Relaxed surfaces of WS2 (P31m)

Miller indices refer to the conventional cell with roughly a = 5.6 Å, c = 6.1 Å. A slab's termination, or an adsorbate's site, needn't be the most stable one. Unless it was free, the lattice is the bulk crystal's, which may come from another functional.

A (0001) slab (18 S and 9 W atoms), relaxed in r2SCAN+rVV10 with the first 9 atoms held:
27
Lattice="5.6176 0 0 -2.8088 4.865 0 0 0 30.1192" pbc="T T F"
S 3.838 0 13.469
S 0.89 1.541 13.469
S -1.919 3.324 13.469
W 2.153 0 15.021
W -1.077 1.865 15.021
W 1.732 3 15.021
S 0 0 16.219
S 2.809 1.622 16.65
S 0 3.243 16.65
S 3.832 0 7.357
S 0.893 1.547 7.357
S -1.916 3.318 7.357
W 2.153 0 8.914
W -1.077 1.865 8.914
W 1.732 3 8.914
S 0 0 10.101
S 2.809 1.622 10.545
S 0 3.243 10.545
S 3.839 0 19.577
S 0.889 1.541 19.577
S -1.919 3.324 19.577
W 2.155 0 21.128
W -1.078 1.866 21.128
W 1.731 2.999 21.128
S 0 0 22.328
S 2.809 1.622 22.762
S 0 3.243 22.762

A (10-10) slab (36 S and 18 W atoms), relaxed in r2SCAN+rVV10 with the first 24 atoms held:
54
Lattice="5.6176 0 0 0 12.1985 0 0 0 29.3349" pbc="T T F"
S 2.809 1.194 12.235
S 1.029 4.543 12.235
W 4.962 6.095 12.235
S 2.809 7.293 12.235
S 1.029 10.643 12.235
W 4.962 12.194 12.235
S 3.699 4.543 13.776
S 3.699 10.643 13.776
S 0 1.625 13.857
S 0 7.724 13.857
W 1.732 6.095 14.1
W 1.732 12.194 14.1
W 4.541 6.095 15.235
W 4.541 12.194 15.235
S 2.809 1.625 15.478
S 2.809 7.724 15.478
S 0.89 4.543 15.559
S 0.89 10.643 15.559
S 0 1.194 17.1
S 3.838 4.543 17.1
W 2.153 6.095 17.1
S 0 7.293 17.1
S 3.838 10.643 17.1
W 2.153 12.194 17.1
S 0.189 1.006 6.924
S 3.67 11.042 7.081
W 1.899 12.151 7.794
S 0.717 4.868 8.632
S 2.93 7.385 8.658
S 0.789 10.469 8.908
S 2.922 1.609 9.022
W 4.722 12.168 9.259
W 4.644 6.158 9.452
W 1.68 12.185 10.431
W 1.575 6.051 10.499
S 0.007 1.664 10.62
S 3.662 4.581 10.688
S 5.615 7.805 10.703
S 3.731 10.685 10.656
S 2.806 1.706 18.632
S 0.853 10.68 18.647
S 0.923 4.585 18.678
S 2.816 7.764 18.714
W 4.384 12.151 18.835
W 4.489 6.086 18.904
W 1.835 0.059 19.883
W 1.913 6.068 20.076
S 0.113 7.708 20.313
S 3.598 4.37 20.427
S 0.121 1.286 20.677
S 3.526 10.967 20.703
W 4.708 6.052 21.541
S 0.861 4.943 22.254
S 2.998 7.105 22.411

A (11-22) slab (36 S and 18 W atoms), relaxed in r2SCAN+rVV10 with the first 18 atoms held:
54
Lattice="8.292 0 0 0 9.7299 0 0 0 25.916" pbc="T T F"
S 6.904 1.622 11.502
S 6.904 8.108 11.502
W 4.976 3 11.814
S 6.587 4.865 11.794
W 4.976 6.73 11.814
W 5.261 0 12.124
S 3.264 1.541 12.245
S 3.264 8.189 12.245
S 3.359 4.865 12.348
S 0.514 3.243 13.568
S 0.514 6.487 13.568
S 0.198 0 13.86
W 6.879 1.865 13.88
W 6.879 7.865 13.88
W 7.164 4.865 14.19
S 5.167 3.324 14.311
S 5.167 6.406 14.311
S 5.261 0 14.414
S 3.001 1.613 7.368
S 3.001 8.117 7.368
S 7.909 1.559 7.527
S 2.739 4.865 7.483
S 7.909 8.17 7.527
S 7.993 4.865 7.793
W 1.385 0 8.084
W 1.23 3.04 8.111
W 1.23 6.69 8.111
S 4.969 3.265 9.436
S 4.969 6.465 9.436
S 4.67 0 9.713
W 3.068 1.877 9.782
W 3.068 7.853 9.782
W 3.256 4.865 10.048
S 1.45 0 10.301
S 1.282 3.313 10.381
S 1.282 6.417 10.381
S 2.349 1.658 15.633
S 2.415 4.865 15.574
S 2.349 8.071 15.633
W 0.438 3.419 15.956
W 0.438 6.311 15.956
W 0.765 0 16.256
S 7.189 1.633 16.351
S 7.189 8.097 16.351
S 6.941 4.865 16.566
W 2.541 4.865 17.816
W 2.364 1.421 17.891
W 2.364 8.309 17.891
S 4.145 0 18.314
S 4.027 3.23 18.327
S 4.027 6.5 18.327
S 0.851 3.274 18.483
S 0.851 6.456 18.483
S 0.64 0 18.652

A (2-1-13) slab (42 S and 21 W atoms), relaxed in r2SCAN+rVV10 with the first 27 atoms held:
63
Lattice="9.7299 0 0 4.865 10.4021 0 0 0 28.3233" pbc="T T F"
S 8.189 5.52 12.311
S 11.271 5.52 12.311
S 4.865 5.406 12.393
W 7.865 8.022 12.415
W 11.594 8.022 12.415
S 4.865 10.128 12.37
W 4.865 7.681 12.661
S 8.108 10.381 12.719
S 11.352 10.381 12.719
S 9.73 3.131 14.04
S 3.324 3.244 13.958
S 6.406 3.244 13.958
S 9.73 7.853 14.017
W 3 5.747 14.061
W 6.73 5.747 14.061
W 9.73 5.406 14.308
S 6.487 8.105 14.366
S 12.973 8.105 14.366
S 1.541 0.969 15.605
S 8.189 0.969 15.605
S 4.865 0.856 15.686
W 1.865 3.471 15.708
W 7.865 3.471 15.708
S 4.865 5.578 15.664
W 4.865 3.13 15.955
S 8.108 5.83 16.013
S 11.352 5.83 16.013
S 4.865 2.321 7.74
S 1.561 2.672 7.742
S 8.168 2.672 7.742
S 8.17 9.902 8.936
S 11.29 9.902 8.936
S 4.865 9.987 9.103
W 3.048 1.77 9.196
W 6.682 1.77 9.196
W 9.73 1.796 9.361
S 6.41 7.774 10.661
S 13.05 7.774 10.661
S 4.865 2.182 10.78
S 9.73 7.718 10.758
W 6.74 10.265 10.784
W 12.72 10.265 10.784
W 9.73 10.007 10.949
S 1.616 2.261 11.052
S 8.114 2.261 11.052
S 4.865 8.908 17.155
W 3.053 1.222 17.29
W 6.677 1.222 17.29
S 9.73 3.331 17.331
S 8.101 9.065 17.347
S 11.359 9.065 17.347
W 9.73 0.901 17.573
S 3.223 3.577 17.657
S 6.507 3.577 17.657
W 6.309 9.422 18.936
W 13.15 9.422 18.936
W 9.73 9.45 19.122
S 4.865 1.272 19.18
S 1.643 1.288 19.281
S 8.087 1.288 19.281
S 8.1 8.635 20.468
S 11.36 8.635 20.468
S 4.865 8.716 20.62
